Relaxed surfaces of LuScCoSbI2 (R3m)

Miller indices refer to the conventional cell with roughly a = 4.3 Å, c = 31.2 Å. A slab's termination, or an adsorbate's site, needn't be the most stable one. Unless it was free, the lattice is the bulk crystal's, which may come from another functional.

A (0001) slab (1 Co, 2 I, 1 Lu, 1 Sb and 1 Sc atoms), relaxed in r2SCAN+rVV10 with the first 2 atoms held:
6
Lattice="4.2673 0 0 -2.1336 3.6956 0 0 0 22.3004" pbc="T T F"
Co 0 0 10.316
Sb 0 2.464 11.042
I 0 0 7.615
Sc 2.134 1.232 9.36
Lu 0 0 12.836
I 2.134 1.232 14.687

A (11-20) slab (6 Co, 12 I, 6 Lu, 6 Sb and 6 Sc atoms), relaxed in r2SCAN+rVV10 with the first 12 atoms held:
36
Lattice="7.3911 0 0 2.4637 10.4366 0 0 0 25.9082" pbc="T T F"
I 7.391 1.816 11.887
Sc 4.927 3.56 11.887
Co 7.391 4.512 11.887
Sb 2.464 5.238 11.887
Lu 7.391 7.036 11.887
I 4.927 8.876 11.887
I 3.696 1.816 14.021
Sc 1.232 3.56 14.021
Co 3.696 4.512 14.021
Sb 6.159 5.238 14.021
Lu 3.696 7.036 14.021
I 8.623 8.876 14.021
I 7.147 1.986 7.001
I 5.167 8.593 7.367
Sb 2.514 5.203 7.469
Sc 4.9 3.618 7.753
Co 7.412 4.397 7.821
Lu 7.553 6.913 7.882
Lu 3.712 7.044 9.614
I 3.641 1.799 9.693
Sc 1.206 3.598 9.701
Co 3.727 4.51 9.775
Sb 6.143 5.238 9.816
I 8.692 8.924 9.783
Co 7.423 4.51 16.134
Sb 2.448 5.238 16.092
I 4.997 8.924 16.125
I 7.337 1.799 16.216
Sc 4.901 3.598 16.207
Lu 7.408 7.044 16.294
Lu 3.857 6.913 18.026
Co 3.717 4.397 18.088
Sc 1.204 3.618 18.155
Sb 6.21 5.203 18.439
I 8.862 8.593 18.541
I 3.451 1.986 18.907

A (1 0 -1 13) slab (6 Co, 12 I, 6 Lu, 6 Sb and 6 Sc atoms), relaxed in r2SCAN+rVV10 with the first 18 atoms held:
36
Lattice="4.2673 0 0 -2.1336 19.1147 0 0 0 31.9165" pbc="T T F"
I 0 0.718 13.673
Lu 2.134 16.764 13.87
Co 0 12.29 13.967
Sb 2.134 13.718 14.031
Sc 2.134 10.738 14.092
I 2.134 7.722 14.208
I 2.134 3.814 15.691
Lu 2.134 0.745 15.888
Co 2.134 15.386 15.985
Sb 0 16.814 16.049
Sc 0 13.834 16.11
I 0 10.818 16.225
I 0 6.91 17.709
Lu 0 3.841 17.906
Co 0 18.482 18.002
Sb 0 0.796 18.067
Sc 2.134 16.93 18.127
I 2.134 13.914 18.243
I 0 9.695 7.841
I 2.134 13.483 9.616
Lu 2.134 10.37 9.813
I 0 16.734 11.638
Lu 0 13.657 11.834
Sc 0 7.848 11.955
Co 2.134 9.18 11.992
Sb 0 10.671 12.013
Lu 2.134 6.873 19.937
Co 0 2.457 20.021
Sb 2.134 3.863 20.122
Sc 2.134 0.889 20.154
I 0 16.988 20.25
Co 2.134 5.565 22.04
Sb 0 6.872 22.02
I 0 0.923 22.256
Sc 0 3.942 22.291
I 2.134 4.035 24.282

A (0 1 -1 11) slab (5 Co, 10 I, 5 Lu, 5 Sb and 5 Sc atoms), relaxed in r2SCAN+rVV10 with the first 14 atoms held:
30
Lattice="4.2673 0 0 2.1336 17.1036 0 0 0 29.102" pbc="T T F"
I 2.134 12.356 12.13
I 2.134 6.392 12.462
Sc 4.267 14.396 12.76
Sb 2.134 16.396 13.338
Lu 2.134 1.365 14.01
Co 2.134 14.001 14.266
I 4.267 9.428 14.385
I 4.267 3.464 14.717
Sc 2.134 11.468 15.015
Sb 4.267 13.468 15.593
Lu 2.134 15.541 16.266
Co 4.267 11.073 16.521
I 2.134 6.5 16.64
I 2.134 0.536 16.972
I 4.267 1.52 7.574
Sc 2.134 3.454 8.654
I 4.267 15.352 9.831
Co 4.267 2.863 9.852
Sc 4.267 0.276 10.491
Sb 2.134 2.242 11.192
Lu 4.267 4.399 11.836
Co 4.267 16.923 12.003
Sc 4.267 8.429 17.207
Sb 2.134 10.508 17.819
Lu 4.267 12.602 18.523
Co 2.134 8.152 18.82
I 2.134 14.7 19.225
Sb 4.267 7.769 20.075
Lu 2.134 9.757 20.72
I 4.267 11.871 21.543
